Relaxed structures: P4132 Ta3Al2C(110) on Fm-3m Ag(110)

1 cell of Ta3Al2C(110) on 6 of Ag(110), with [001] along [1-1-1]; the film is strained by +0.4% and +0.4% in the plane and −0.1% along its normal. The learned potential PET-MAD placed the film on the substrate, for up to three pairs of terminations. DFT then relaxed up to 6 Å on each side of the interface, with the rest of the substrate held and the rest of the film rigid, and the same atoms of each slab alone.

The interface (48 Ag, 24 Al, 12 C and 36 Ta atoms), relaxed in r2SCAN+rVV10:
120
Lattice="5.7737 4.0827 0 -5.7737 8.1653 0 0 0 40.32" pbc="T T F"
Ag -1.443 2.042 7.411
Ag 1.444 2.042 7.411
Ag -4.33 6.125 7.411
Ag -1.443 6.125 7.411
Ag 1.444 6.125 7.411
Ag -1.443 10.208 7.411
Ag 0.003 0.001 8.734
Ag -2.884 4.084 8.734
Ag 0.003 4.084 8.734
Ag 2.89 4.084 8.734
Ag -2.884 8.166 8.734
Ag 0.003 8.166 8.734
Ag -1.439 2.042 10.234
Ag 1.448 2.042 10.234
Ag -4.326 6.125 10.234
Ag -1.439 6.125 10.234
Ag 1.448 6.125 10.234
Ag -1.439 10.208 10.234
Ag 0.001 0.001 11.657
Ag -2.886 4.083 11.657
Ag 0.001 4.083 11.657
Ag 2.888 4.083 11.657
Ag -2.886 8.166 11.657
Ag 0.001 8.166 11.657
Ag -1.448 6.132 13.041
Ag 1.493 2.119 13.098
Ag 4.313 6.131 13.149
Ag 1.447 10.184 13.129
Ag 1.446 6.088 13.151
Ag -1.475 10.222 13.204
Ag -5.67 8.179 14.286
Ag 2.777 8.149 14.478
Ag 0.041 4.094 14.555
Ag -2.901 8.183 14.645
Ag -0.082 8.183 14.551
Ag 2.964 4.152 14.814
Ag -1.595 5.997 15.784
Ag 1.458 2.066 15.963
Ag 4.11 6.419 16.113
Ag 1.304 6.346 16.155
Ag 1.39 9.989 16.229
Ag 5.349 4.15 16.765
Ag -1.34 9.516 16.782
Ag 0.211 4.085 17.434
Ag -3.574 8.139 17.651
Ag -2.552 4.276 17.932
Ag 2.999 3.511 17.953
Ag -0.811 6.945 18.098
Al 0.841 8.763 18.776
Al -0.137 11.167 18.896
Ta -1.093 1.846 18.955
Ta 1.87 5.91 18.988
Ta -2.092 9.325 19.836
Al 1.39 3.087 19.919
Al -0.709 4.688 19.908
Ta -2.984 6.534 19.877
C 3.28 5.929 20.546
Al -4.77 8.735 20.549
Al -0.256 7.204 20.645
Ta 3.993 3.864 20.974
Ta 2.504 7.972 20.988
Ta 0.348 9.982 21.387
Ta -0.82 2.5 21.826
Ta 1.559 5.273 21.819
C -1.811 9.992 21.848
C -3.271 5.939 21.879
Ta -2.523 7.97 22.328
Ta 2.025 2.489 22.673
Ta -1.311 5.275 22.681
C 0.362 3.889 23.083
Al 0.371 7.614 23.114
Al -5.42 8.325 23.073
Al 3.65 4.681 23.775
Al 2.85 7.164 23.778
Ta -3.945 5.918 23.939
Ta -1.119 10.026 23.93
Ta -0.134 2.496 24.723
Ta 0.846 5.276 24.724
Al -1.495 7.176 24.873
Al -3.57 8.768 24.871
Al 2.612 3.084 25.571
Al -1.902 4.69 25.568
C 0.353 10.013 25.574
Ta 5.378 3.885 25.973
Ta 1.104 7.971 25.969
Ta 3.244 5.927 26.365
C -0.368 1.846 26.815
C 1.079 5.929 26.816
Ta -3.716 6.582 26.815
Ta -1.349 9.361 26.818
Ta 0.354 3.888 27.265
Ta 1.566 1.196 27.662
Ta -0.858 6.582 27.658
Al 3.254 3.539 28.048
Al -2.546 4.24 28.044
C -2.534 7.971 28.06
Al 0.763 8.783 28.76
Al -0.056 11.236 28.76
Ta -1.076 1.863 28.895
Ta 1.783 5.914 28.894
Ta -3.03 6.577 29.69
Ta -2.037 9.361 29.688
Al 1.393 3.086 29.8
Al -0.687 4.692 29.796
Al -0.275 7.178 30.511
Al -4.794 8.761 30.511
C 3.239 5.932 30.608
Ta 3.985 3.881 30.928
Ta 2.494 7.978 30.926
Ta 0.354 10.012 31.359
Ta -0.808 2.523 31.755
Ta 1.511 5.251 31.753
C -3.247 5.878 31.878
C -1.824 10.061 31.876
Ta -2.539 7.971 32.137
Ta 1.973 2.474 32.429
Ta -1.269 5.305 32.427
Al 0.294 0.217 32.931
C 0.351 3.888 32.869
Al 0.412 7.556 32.935

The strained slab of P4132 Ta3Al2C(110) alone (24 Al, 12 C and 36 Ta atoms), relaxed in r2SCAN+rVV10:
72
Lattice="5.7737 4.0827 0 -5.7737 8.1653 0 0 0 28" pbc="T T F"
Al 0.838 8.809 6.946
Al -0.134 11.236 6.944
Ta -1.146 1.973 7.211
Ta 1.853 5.822 7.211
Al 1.428 3.132 7.974
Al -0.73 4.669 7.956
Ta -2.964 6.568 7.964
Ta -2.103 9.393 7.964
Al -0.301 7.201 8.626
Al -4.766 8.759 8.624
C 3.24 5.941 8.735
Ta 3.971 3.865 9.068
Ta 2.509 8.016 9.071
Ta 0.353 10.022 9.519
Ta -0.832 2.499 9.945
Ta 1.538 5.299 9.946
C -3.263 5.968 9.952
C -1.804 9.995 9.952
Ta -2.534 7.982 10.423
Ta 2.018 2.508 10.794
Ta -1.312 5.288 10.795
C 0.353 3.899 11.181
Al 0.354 7.624 11.17
Al -5.422 8.339 11.169
Al 3.643 4.692 11.881
Al 2.837 7.188 11.881
Ta -3.946 5.925 12.032
Ta -1.123 10.04 12.032
Ta -0.137 2.508 12.826
Ta 0.844 5.288 12.827
Al -1.498 7.189 12.976
Al -3.572 8.78 12.973
Al 2.61 3.097 13.673
Al -1.904 4.703 13.671
C 0.351 10.025 13.676
Ta 5.376 3.897 14.075
Ta 1.101 7.984 14.072
Ta 3.242 5.939 14.467
C -0.37 1.858 14.918
C 1.077 5.941 14.919
Ta -3.718 6.594 14.918
Ta -1.351 9.373 14.921
Ta 0.351 3.9 15.368
Ta 1.564 1.209 15.765
Ta -0.86 6.595 15.761
Al -2.549 4.253 16.147
Al 3.252 3.551 16.151
C -2.536 7.983 16.163
Al 0.761 8.795 16.863
Al -0.058 11.248 16.863
Ta -1.078 1.876 16.997
Ta 1.781 5.927 16.997
Ta -3.033 6.589 17.793
Ta -2.04 9.373 17.791
Al 1.391 3.098 17.902
Al -0.69 4.704 17.898
Al -0.278 7.191 18.614
Al -4.796 8.773 18.613
C 3.237 5.944 18.711
Ta 3.982 3.893 19.031
Ta 2.491 7.99 19.028
Ta 0.351 10.024 19.462
Ta -0.81 2.536 19.858
Ta 1.508 5.264 19.856
C -3.25 5.89 19.981
C -1.827 10.073 19.979
Ta -2.541 7.983 20.24
Ta 1.97 2.486 20.532
Ta -1.271 5.318 20.53
Al 0.292 0.229 21.034
C 0.349 3.901 20.971
Al 0.409 7.569 21.038

The interface (48 Ag, 24 Al, 12 C and 36 Ta atoms), relaxed in r2SCAN+rVV10:
120
Lattice="5.7737 4.0827 0 -5.7737 8.1653 0 0 0 38.4" pbc="T T F"
Ag -1.443 2.042 6.516
Ag 1.444 2.042 6.516
Ag -4.33 6.125 6.516
Ag -1.443 6.125 6.516
Ag 1.444 6.125 6.516
Ag -1.443 10.208 6.516
Ag 0.003 0.001 7.84
Ag -2.884 4.084 7.84
Ag 0.003 4.084 7.84
Ag 2.89 4.084 7.84
Ag -2.884 8.166 7.84
Ag 0.003 8.166 7.84
Ag -1.439 2.042 9.34
Ag 1.448 2.042 9.34
Ag -4.326 6.125 9.34
Ag -1.439 6.125 9.34
Ag 1.448 6.125 9.34
Ag -1.439 10.208 9.34
Ag 0.001 0.001 10.763
Ag -2.886 4.083 10.763
Ag 0.001 4.083 10.763
Ag 2.888 4.083 10.763
Ag -2.886 8.166 10.763
Ag 0.001 8.166 10.763
Ag 1.471 6.15 12.104
Ag -1.391 2.028 12.209
Ag 1.434 2.032 12.246
Ag -1.475 6.142 12.195
Ag 1.423 10.172 12.245
Ag -1.488 10.235 12.25
Ag 0.041 4.142 13.543
Ag -2.786 4.126 13.621
Ag -0.156 8.129 13.585
Ag -2.97 8.187 13.645
Ag 2.998 4.202 13.671
Ag 0.02 11.966 13.898
Ag 1.421 6.276 14.809
Ag -1.079 1.943 15.062
Ag 1.73 2.383 15.152
Ag -1.719 6.281 15.332
Ag 1.199 9.688 15.322
Ag -1.501 9.173 15.928
Ag -4.066 8.091 16.234
Ag 0.128 4.347 16.256
Ag 3.049 7.827 16.415
Ag 4.896 3.473 16.826
Ag 2.741 5.062 16.923
Ag 0.332 7.275 17.128
Ta 2.426 2.16 18.021
Ta -0.516 2.299 18.01
Al -2.28 7.65 18.089
Al -1.515 5.121 18.157
Al 1.014 4.605 18.795
Al -4.867 8.05 18.757
C 0.982 8.402 18.984
Ta -0.68 9.76 19.215
Ta 2.623 7.014 19.262
Ta 3.861 4.302 19.552
C -1.183 2.254 20.013
C 3.13 2.278 20.003
Ta -3.574 5.756 19.966
Ta -0.25 6.956 20.004
Ta 0.968 2.257 20.495
Ta -2.655 8.405 20.841
Ta -1.17 4.299 20.853
Al 0.349 11.668 21.247
Al 1.597 5.11 21.264
C -1.919 6.35 21.276
Al 2.006 7.597 21.969
Al -0.068 9.189 21.964
Ta 3.391 2.902 22.086
Ta 4.322 5.703 22.087
Ta -3.389 6.344 22.893
Ta -0.451 6.354 22.901
Al 1.376 1.015 23.051
Al 0.566 3.506 23.051
Al -1.912 3.951 23.74
C 3.858 4.302 23.746
Al -1.922 8.742 23.743
Ta 2.183 5.691 24.142
Ta -0.245 11.083 24.145
Ta 0.969 8.39 24.537
Ta -0.733 1.61 24.987
Ta 2.676 2.916 24.991
C -4.082 6.345 24.987
C 0.249 6.348 24.989
Ta -1.917 6.345 25.438
Ta 0.22 4.305 25.83
Ta -4.05 8.385 25.835
C 0.971 2.262 26.229
Al 3.228 7.586 26.23
Al -1.284 9.187 26.234
Al 4.892 3.507 26.932
Al 2.817 5.105 26.932
Ta 0.469 7 27.083
Ta 1.473 9.775 27.085
Ta 2.44 2.243 27.875
Ta -0.503 2.281 27.875
Al -1.493 5.093 27.98
Al -2.341 7.596 27.985
C 0.971 8.385 28.699
Al 0.991 4.683 28.763
Al -4.827 8.005 28.765
Ta 2.655 7.029 29.049
Ta -0.718 9.746 29.055
Ta 3.855 4.303 29.43
C -1.218 2.218 29.937
C 3.152 2.307 29.94
Ta -3.746 5.63 30.082
Ta -0.093 7.057 30.079
Ta 0.964 2.259 30.409
Ta -1.196 4.309 30.665
Ta -2.638 8.379 30.665
C -1.916 6.344 30.835
Al 1.553 4.98 31.377
Al -5.391 7.696 31.371
Ta 3.501 2.909 31.87
Ta 4.213 5.682 31.867
Al 2.12 7.561 31.89
Al -0.176 9.203 31.894

The strained slab of P4132 Ta3Al2C(110) alone (24 Al, 12 C and 36 Ta atoms), relaxed in r2SCAN+rVV10:
72
Lattice="5.7737 4.0827 0 -5.7737 8.1653 0 0 0 26.88" pbc="T T F"
Al -1.519 4.998 6.52
Al -2.322 7.685 6.52
Ta 2.38 2.145 6.563
Ta -0.447 2.373 6.563
Al 1.107 4.65 7.043
Al -4.948 8.033 7.043
C 0.967 8.383 7.521
Ta 2.651 7.023 7.736
Ta -0.717 9.743 7.736
Ta 3.854 4.3 7.97
Ta -3.581 5.772 8.375
Ta -0.259 6.912 8.375
C -1.156 2.249 8.489
C 3.089 2.269 8.489
Ta 0.967 2.259 9.002
Ta -1.218 4.301 9.335
Ta -2.622 8.382 9.335
Al 1.573 5.095 9.659
C -1.92 6.342 9.699
Al 0.361 11.671 9.659
Al 1.995 7.577 10.416
Al -0.062 9.19 10.417
Ta 3.398 2.901 10.544
Ta 4.31 5.698 10.544
Ta -3.386 6.322 11.331
Ta -0.454 6.362 11.332
Al 1.369 1.003 11.507
Al 0.566 3.513 11.506
Al -1.915 3.947 12.19
C 3.855 4.298 12.196
Al -1.925 8.738 12.193
Ta 2.18 5.686 12.592
Ta -0.248 11.079 12.595
Ta 0.966 8.386 12.987
Ta -0.736 1.606 13.437
Ta 2.673 2.912 13.441
C -4.085 6.341 13.437
C 0.246 6.344 13.439
Ta -1.92 6.341 13.888
Ta 0.217 4.301 14.28
Ta -4.053 8.381 14.285
C 0.968 2.258 14.679
Al 3.225 7.582 14.68
Al -1.287 9.182 14.683
Al 4.889 3.503 15.382
Al 2.814 5.101 15.382
Ta 0.466 6.995 15.533
Ta 1.47 9.771 15.535
Ta 2.437 2.239 16.325
Ta -0.506 2.277 16.325
Al -1.496 5.089 16.43
Al -2.344 7.592 16.435
C 0.968 8.381 17.149
Al 0.988 4.679 17.213
Al -4.83 8.001 17.215
Ta 2.653 7.024 17.499
Ta -0.721 9.741 17.505
Ta 3.852 4.299 17.88
C -1.22 2.214 18.387
C 3.149 2.303 18.39
Ta -3.749 5.626 18.532
Ta -0.096 7.053 18.529
Ta 0.961 2.255 18.859
Ta -1.199 4.305 19.115
Ta -2.641 8.375 19.115
C -1.919 6.34 19.285
Al 1.55 4.976 19.827
Al -5.394 7.692 19.821
Ta 3.498 2.905 20.32
Ta 4.21 5.678 20.317
Al 2.117 7.557 20.34
Al -0.179 9.199 20.344

The interface (48 Ag, 24 Al, 12 C and 36 Ta atoms), relaxed in r2SCAN+rVV10:
120
Lattice="5.7737 4.0827 0 -5.7737 8.1653 0 0 0 40.32" pbc="T T F"
Ag -1.443 2.042 7.389
Ag 1.444 2.042 7.389
Ag -4.33 6.125 7.389
Ag -1.443 6.125 7.389
Ag 1.444 6.125 7.389
Ag -1.443 10.208 7.389
Ag 0.003 0.001 8.712
Ag -2.884 4.084 8.712
Ag 0.003 4.084 8.712
Ag 2.89 4.084 8.712
Ag -2.884 8.166 8.712
Ag 0.003 8.166 8.712
Ag -1.439 2.042 10.212
Ag 1.448 2.042 10.212
Ag -4.326 6.125 10.212
Ag -1.439 6.125 10.212
Ag 1.448 6.125 10.212
Ag -1.439 10.208 10.212
Ag 0.001 0.001 11.635
Ag -2.886 4.083 11.635
Ag 0.001 4.083 11.635
Ag 2.888 4.083 11.635
Ag -2.886 8.166 11.635
Ag 0.001 8.166 11.635
Ag -4.31 6.135 13.016
Ag 4.357 6.074 13
Ag 1.427 1.982 13.105
Ag 1.443 6.148 13.089
Ag -1.425 10.206 13.095
Ag -1.421 6.18 13.181
Ag -2.796 4.021 14.447
Ag 2.884 3.992 14.47
Ag 0.054 4.119 14.459
Ag -2.818 8.239 14.548
Ag 0.027 8.292 14.628
Ag 0.018 12.073 14.699
Ag -3.916 6.058 15.722
Ag 4.335 6.088 15.703
Ag 1.405 1.96 16.039
Ag 1.42 6.237 15.995
Ag -1.2 6.858 16.743
Ag -1.732 9.629 16.727
Ag -0.181 4.143 17.165
Ag 2.939 4.111 17.187
Ag -3.91 7.632 17.823
Ag 0.859 8.831 17.794
Ag 3.147 7.046 18.026
Ag -0.373 1.218 18.066
Al -2.169 5.439 18.711
Al -0.833 10.996 18.744
C 1.393 4.13 19.057
Ta 2.167 2.118 19.239
Ta 0.616 6.143 19.221
Ta -1.493 8.215 19.597
Ta -0.375 3.438 19.994
Ta 3.157 4.827 19.999
C 0.672 8.143 19.988
C -3.658 8.279 19.995
Ta 1.392 10.25 20.444
Ta 0.228 0.71 20.875
Ta 2.557 7.549 20.865
Al -1.513 5.803 21.2
Al -1.476 10.619 21.218
C 4.281 6.173 21.254
Al 1.813 2.887 21.96
Al 0.972 5.372 21.955
Ta -2.953 8.196 22.112
Ta -0.03 8.224 22.11
Ta -0.988 3.473 22.88
Ta 3.777 4.785 22.881
Al -3.336 5.379 23.025
Al 0.356 11.041 23.029
Al 0.765 1.28 23.739
Al 2.026 6.975 23.735
C -1.491 8.209 23.738
Ta -0.742 6.17 24.136
Ta -2.241 10.249 24.139
Ta 1.399 4.126 24.531
C -0.767 4.128 24.983
C 3.561 4.128 24.981
Ta -3.194 7.56 24.985
Ta 0.213 8.864 24.981
Ta 4.282 6.169 25.432
Ta -2.703 4.781 25.825
Ta -0.279 11.643 25.829
Al 1.399 1.736 26.228
Al 1.393 6.524 26.224
C 1.395 10.253 26.223
Al -1.083 6.963 26.926
Al -1.897 9.452 26.926
Ta -0.075 4.127 27.073
Ta 2.869 4.132 27.075
Ta -3.89 7.564 27.861
Ta 0.906 8.856 27.86
Al -0.45 1.289 28.006
Al 3.241 6.968 28.002
C 1.395 4.13 28.73
Al -2.114 5.369 28.715
Al -0.869 11.052 28.717
Ta 2.138 2.099 29.084
Ta 0.652 6.157 29.082
Ta -1.49 8.21 29.466
C -3.626 8.203 29.932
C 0.644 8.218 29.929
Ta -0.323 3.467 29.957
Ta 3.113 4.789 29.957
Ta 1.393 10.251 30.368
Ta 0.213 0.687 30.783
Ta 2.578 7.572 30.778
Al -1.498 5.846 31.238
C 4.279 6.17 31.197
Al -1.497 10.58 31.238
Ta -0.013 8.136 31.907
Ta -2.977 8.291 31.912
Al 1.738 2.844 32.033
Al 1.044 5.405 32.004
Ta -0.97 3.428 32.689
Ta 3.744 4.832 32.689
Al -3.389 5.26 32.936
Al 0.405 11.154 32.93

The strained slab of P4132 Ta3Al2C(110) alone (24 Al, 12 C and 36 Ta atoms), relaxed in r2SCAN+rVV10:
72
Lattice="5.7737 4.0827 0 -5.7737 8.1653 0 0 0 28" pbc="T T F"
Al -2.018 5.352 6.966
Al -0.925 11.04 6.966
C 1.415 4.113 7.072
Ta 2.222 2.107 7.483
Ta 0.609 6.119 7.482
Ta -1.472 8.196 7.733
C -3.679 8.208 7.989
C 0.735 8.183 7.989
Ta -0.278 3.47 8.117
Ta 3.108 4.757 8.117
Ta 1.415 10.237 8.485
Ta 0.217 0.691 8.944
Ta 2.613 7.536 8.943
C 4.302 6.155 9.291
Al -1.468 5.812 9.395
Al -1.476 10.58 9.396
Al 1.824 2.873 10.088
Al 1.006 5.353 10.088
Ta -2.948 8.217 10.195
Ta 0.004 8.175 10.194
Ta -0.973 3.443 10.999
Ta 3.803 4.785 10.998
Al -3.333 5.358 11.122
Al 0.388 11.035 11.123
Al 0.777 1.263 11.843
Al 2.053 6.964 11.841
C -1.472 8.196 11.825
Ta -0.723 6.156 12.236
Ta -2.222 10.235 12.239
Ta 1.417 4.112 12.631
C -0.748 4.114 13.083
C 3.58 4.114 13.081
Ta -3.175 7.546 13.085
Ta 0.231 8.85 13.081
Ta 4.301 6.155 13.532
Ta -2.684 4.767 13.924
Ta -0.261 11.629 13.929
Al 1.417 1.722 14.328
Al 1.412 6.51 14.325
C 1.414 10.239 14.323
Al -1.064 6.949 15.026
Al -1.878 9.438 15.026
Ta -0.057 4.113 15.174
Ta 2.888 4.118 15.175
Ta -3.871 7.55 15.961
Ta 0.925 8.842 15.96
Al -0.431 1.275 16.106
Al 3.26 6.954 16.102
C 1.414 4.116 16.83
Al -2.095 5.355 16.815
Al -0.851 11.038 16.817
Ta 2.157 2.084 17.184
Ta 0.671 6.143 17.182
Ta -1.471 8.196 17.566
C -3.607 8.189 18.032
C 0.662 8.204 18.029
Ta -0.304 3.453 18.057
Ta 3.132 4.775 18.057
Ta 1.411 10.237 18.468
Ta 0.232 0.673 18.884
Ta 2.597 7.558 18.878
Al -1.479 5.832 19.338
C 4.298 6.156 19.297
Al -1.478 10.565 19.338
Ta 0.006 8.122 20.007
Ta -2.958 8.277 20.012
Al 1.757 2.83 20.133
Al 1.063 5.391 20.104
Ta -0.951 3.414 20.789
Ta 3.763 4.817 20.789
Al -3.37 5.246 21.036
Al 0.424 11.14 21.03
